Relaxed structures from a DFT study of one H2 molecule on free-standing monolayer 1H-MoS2 with one S vacancy in the upper face

They can include metastable forms, forms that only their symmetry keeps from distorting, and reference structures, such as a clean host or a free molecule. Many lattices were held, and may come from another functional. Learned potentials proposed many of the starting structures, and made any amorphous part.

A sheet (2 H, 27 Mo and 53 S atoms), relaxed in r2SCAN+rVV10:
82
Lattice="14.2902 8.2505 0 -14.2902 8.2505 0 0 0 17" pbc="T T F"
S -1.61 2.727 5.33
S 1.596 2.727 5.33
S -11.129 8.267 5.33
S 11.115 8.267 5.329
S -1.572 13.74 5.33
S 1.558 13.741 5.33
S -0.007 16.495 5.27
S 4.759 2.746 5.383
S -6.358 5.497 5.391
S -3.186 5.491 5.386
S -0.006 5.496 5.372
S 3.172 5.49 5.387
S 6.344 5.496 5.391
S -4.77 8.245 5.398
S -1.596 8.244 5.392
S 1.583 8.244 5.391
S 4.757 8.245 5.398
S 7.934 8.249 5.387
S -7.948 8.25 5.388
S -6.357 10.994 5.391
S -3.177 10.994 5.387
S -0.007 10.991 5.383
S 3.164 10.994 5.386
S 6.343 10.994 5.392
S 9.516 10.997 5.383
S -4.771 13.745 5.372
S 4.758 13.745 5.372
Mo -12.762 9.131 6.847
Mo 12.748 9.131 6.846
Mo -0.007 14.722 6.846
Mo -3.173 3.643 6.932
Mo -0.007 3.624 6.894
Mo 3.159 3.643 6.933
Mo 6.343 3.661 6.948
Mo -7.955 6.416 6.942
Mo -1.593 6.401 6.942
Mo 1.58 6.401 6.943
Mo 7.942 6.416 6.942
Mo -9.555 9.163 6.933
Mo -0.006 9.162 6.948
Mo 9.54 9.163 6.932
Mo -4.762 11.918 6.942
Mo -1.583 11.929 6.933
Mo 1.57 11.929 6.932
Mo 4.748 11.918 6.942
Mo 7.933 11.912 6.948
Mo -3.15 14.681 6.894
Mo 3.136 14.681 6.894
Mo -4.768 6.407 6.953
Mo 4.755 6.407 6.953
Mo -6.363 9.163 6.953
Mo -3.179 9.166 6.953
Mo 3.166 9.166 6.953
Mo 6.349 9.162 6.953
S -1.546 2.661 8.451
S 1.53 2.661 8.451
S 4.744 2.737 8.499
S -0.006 5.45 8.48
S -6.366 5.496 8.506
S -3.171 5.473 8.502
S 3.158 5.472 8.503
S 6.353 5.496 8.507
S -11.219 8.242 8.451
S -7.971 8.247 8.503
S -4.77 8.245 8.512
S -1.591 8.237 8.506
S 1.578 8.237 8.507
S 4.757 8.245 8.512
S 7.957 8.247 8.503
S 11.205 8.243 8.451
S -6.353 11.002 8.506
S -3.169 11.015 8.503
S -0.006 11.01 8.499
S 3.156 11.016 8.502
S 6.339 11.002 8.506
S 9.534 10.988 8.499
S -4.732 13.767 8.48
S -1.547 13.83 8.451
S 1.534 13.83 8.451
S 4.718 13.768 8.48
H 2.953 2.134 11.522
H -11.067 9.725 11.73

A sheet (2 H, 27 Mo and 53 S atoms), relaxed in r2SCAN+rVV10:
82
Lattice="14.2902 8.2505 0 -14.2902 8.2505 0 0 0 17" pbc="T T F"
S 1.573 2.748 6.925
S -1.607 2.751 6.922
S 4.753 2.753 6.948
S 9.492 5.483 6.946
S -11.066 8.233 6.887
S -7.921 8.244 6.945
S 7.883 8.242 6.942
S 11.028 8.231 6.884
S 14.274 8.247 6.926
S 9.501 11.004 6.942
S 4.762 13.734 6.944
S -6.352 5.498 6.954
S -3.181 5.498 6.967
S -0.018 5.48 6.983
S 3.144 5.494 6.97
S 6.315 5.496 6.957
S -4.753 8.25 6.973
S -1.593 8.248 6.992
S 1.555 8.246 6.992
S 4.716 8.246 6.972
S -6.357 10.995 6.961
S -3.169 11.008 6.986
S -0.019 11.011 7.001
S 3.133 11.006 6.984
S 6.321 10.994 6.957
S -1.566 13.77 6.982
S 1.53 13.768 6.982
Mo -12.633 9.096 8.431
Mo 12.596 9.1 8.427
Mo -3.189 3.646 8.503
Mo -0.018 3.615 8.515
Mo 3.152 3.644 8.509
Mo 6.335 3.661 8.514
Mo -11.111 6.429 8.487
Mo -7.944 6.412 8.507
Mo -4.769 6.408 8.526
Mo -1.601 6.401 8.541
Mo 1.565 6.399 8.542
Mo 4.732 6.407 8.528
Mo 7.907 6.412 8.507
Mo 11.075 6.431 8.488
Mo -9.52 9.156 8.494
Mo -6.352 9.162 8.52
Mo -3.179 9.17 8.545
Mo 3.143 9.168 8.543
Mo 6.316 9.161 8.517
Mo 9.482 9.157 8.489
Mo -4.778 11.917 8.525
Mo 4.743 11.916 8.522
Mo 7.918 11.912 8.509
Mo -0.014 14.766 8.549
Mo -0.018 9.171 8.558
Mo -1.598 11.945 8.553
Mo 1.562 11.943 8.552
H -13.475 8.056 9.584
H 13.441 8.079 9.589
S -1.604 2.645 10.034
S 1.564 2.643 10.036
S 11.062 8.242 10.049
S -0.018 5.449 10.088
S -9.541 5.507 10.064
S -6.367 5.49 10.073
S -3.189 5.467 10.085
S 3.152 5.466 10.088
S 6.33 5.492 10.076
S 9.505 5.51 10.066
S -11.1 8.238 10.052
S -7.945 8.243 10.068
S -4.773 8.242 10.09
S -1.604 8.237 10.109
S 1.568 8.237 10.108
S 4.738 8.243 10.089
S 7.909 8.245 10.065
S -9.542 10.985 10.064
S -6.368 10.997 10.079
S -3.193 11.016 10.1
S -0.018 11.019 10.116
S 3.159 11.014 10.098
S 6.333 10.997 10.075
S 9.506 10.986 10.059
S -1.606 13.825 10.08
S 1.574 13.821 10.081

A sheet (2 H, 27 Mo and 53 S atoms), relaxed in r2SCAN+rVV10:
82
Lattice="14.2902 8.2505 0 -14.2902 8.2505 0 0 0 17" pbc="T T F"
S 0.002 0.001 5.64
S -1.601 2.734 5.702
S 1.606 2.735 5.702
S -9.523 5.501 5.746
S 0.003 5.503 5.746
S 9.528 5.501 5.747
S -11.119 8.274 5.702
S 11.125 8.274 5.702
S -1.563 13.748 5.702
S 1.568 13.748 5.702
S -4.764 2.753 5.756
S 4.77 2.754 5.757
S -6.348 5.504 5.765
S -3.176 5.498 5.76
S 3.182 5.498 5.761
S 6.354 5.503 5.766
S -7.938 8.257 5.76
S -4.761 8.252 5.773
S -1.587 8.252 5.765
S 1.592 8.251 5.765
S 4.766 8.252 5.773
S 7.943 8.257 5.76
S -6.347 11.001 5.766
S -3.168 11.001 5.76
S 0.002 10.998 5.756
S 3.174 11.001 5.76
S 6.353 11.001 5.765
Mo -1.533 0.888 7.218
Mo 1.538 0.888 7.218
Mo 0.003 14.729 7.218
Mo 0.002 3.63 7.267
Mo 3.169 3.65 7.306
Mo -6.348 3.668 7.322
Mo -3.163 3.65 7.305
Mo 6.353 3.668 7.323
Mo -11.145 6.437 7.267
Mo -7.946 6.423 7.316
Mo -4.759 6.414 7.327
Mo -1.584 6.408 7.316
Mo 1.59 6.408 7.316
Mo 4.764 6.414 7.327
Mo 7.951 6.423 7.317
Mo 11.15 6.437 7.267
Mo -9.545 9.169 7.306
Mo -6.354 9.169 7.327
Mo -3.169 9.173 7.327
Mo 0.003 9.169 7.322
Mo 3.175 9.173 7.327
Mo 6.359 9.17 7.327
Mo 9.55 9.169 7.306
Mo -4.752 11.925 7.317
Mo -1.574 11.936 7.306
Mo 1.58 11.936 7.305
Mo 4.758 11.925 7.316
S -1.536 2.668 8.823
S 1.54 2.668 8.824
S -11.21 8.25 8.823
S 11.215 8.251 8.823
S -1.537 13.837 8.823
S 1.543 13.837 8.823
S -4.747 2.744 8.872
S 4.752 2.744 8.873
S -9.563 5.524 8.853
S -6.357 5.504 8.88
S -3.162 5.48 8.876
S 0.003 5.457 8.853
S 3.167 5.48 8.876
S 6.363 5.503 8.881
S 9.568 5.524 8.854
S -1.582 8.243 8.88
S 1.588 8.244 8.88
S -7.961 8.253 8.876
S -4.76 8.252 8.886
S 4.766 8.252 8.886
S 7.967 8.254 8.876
S -6.343 11.009 8.881
S -3.159 11.022 8.876
S 0.003 11.018 8.872
S 3.165 11.023 8.876
S 6.348 11.009 8.88
H 0.116 0.08 10.682
H -0.135 16.403 11.36

A sheet (2 H, 27 Mo and 53 S atoms), relaxed in r2SCAN+rVV10:
82
Lattice="14.2902 8.2505 0 -14.2902 8.2505 0 0 0 17" pbc="T T F"
S 0.002 0.001 5.766
S -1.601 2.734 5.828
S 1.605 2.734 5.828
S -11.12 8.274 5.829
S 11.124 8.273 5.829
S -1.563 13.747 5.829
S 1.567 13.748 5.828
S -4.765 2.753 5.883
S 4.769 2.753 5.883
S -9.524 5.501 5.872
S -6.348 5.503 5.892
S -3.177 5.498 5.886
S 0.002 5.503 5.872
S 3.181 5.498 5.886
S 6.353 5.503 5.892
S 9.528 5.501 5.872
S -7.938 8.256 5.886
S -4.761 8.252 5.898
S -1.587 8.251 5.891
S 1.592 8.251 5.892
S 4.766 8.252 5.898
S 7.943 8.257 5.886
S -6.348 11.001 5.892
S -3.168 11.001 5.886
S 0.002 10.998 5.883
S 3.173 11.001 5.886
S 6.353 11.001 5.891
Mo -1.532 0.888 7.344
Mo 1.537 0.887 7.343
Mo 0.002 14.73 7.344
Mo 0.002 3.63 7.393
Mo 3.168 3.65 7.432
Mo -6.348 3.668 7.449
Mo -3.164 3.65 7.432
Mo 6.353 3.667 7.449
Mo -11.145 6.437 7.393
Mo -7.946 6.422 7.442
Mo -1.584 6.408 7.442
Mo 1.589 6.408 7.442
Mo 7.951 6.422 7.442
Mo 11.149 6.437 7.394
Mo -9.545 9.169 7.432
Mo 0.002 9.169 7.449
Mo 9.55 9.17 7.432
Mo -4.753 11.925 7.442
Mo -1.574 11.936 7.433
Mo 1.579 11.936 7.432
Mo 4.757 11.925 7.441
Mo -4.759 6.414 7.452
Mo 4.764 6.413 7.453
Mo -6.354 9.169 7.453
Mo -3.17 9.173 7.453
Mo 3.175 9.173 7.453
Mo 6.359 9.17 7.453
S -1.536 2.667 8.95
S 1.54 2.667 8.949
S -11.21 8.25 8.949
S 1.542 13.837 8.95
S -4.747 2.744 8.999
S 4.752 2.743 8.998
S -9.563 5.524 8.979
S -6.357 5.504 9.006
S -3.162 5.48 9.002
S 0.002 5.457 8.98
S 3.167 5.48 9.002
S 6.362 5.503 9.007
S 9.567 5.523 8.98
S -1.582 8.243 9.006
S 1.588 8.244 9.007
S -7.961 8.253 9.002
S -4.761 8.252 9.01
S 4.766 8.252 9.011
S 7.965 8.254 9.002
S 11.215 8.251 8.95
S -6.343 11.008 9.007
S -3.16 11.022 9.002
S 0.003 11.018 8.999
S 3.165 11.022 9.002
S 6.348 11.009 9.006
S -1.537 13.837 8.95
H -13.927 8.353 11.135
H 13.945 8.147 11.234
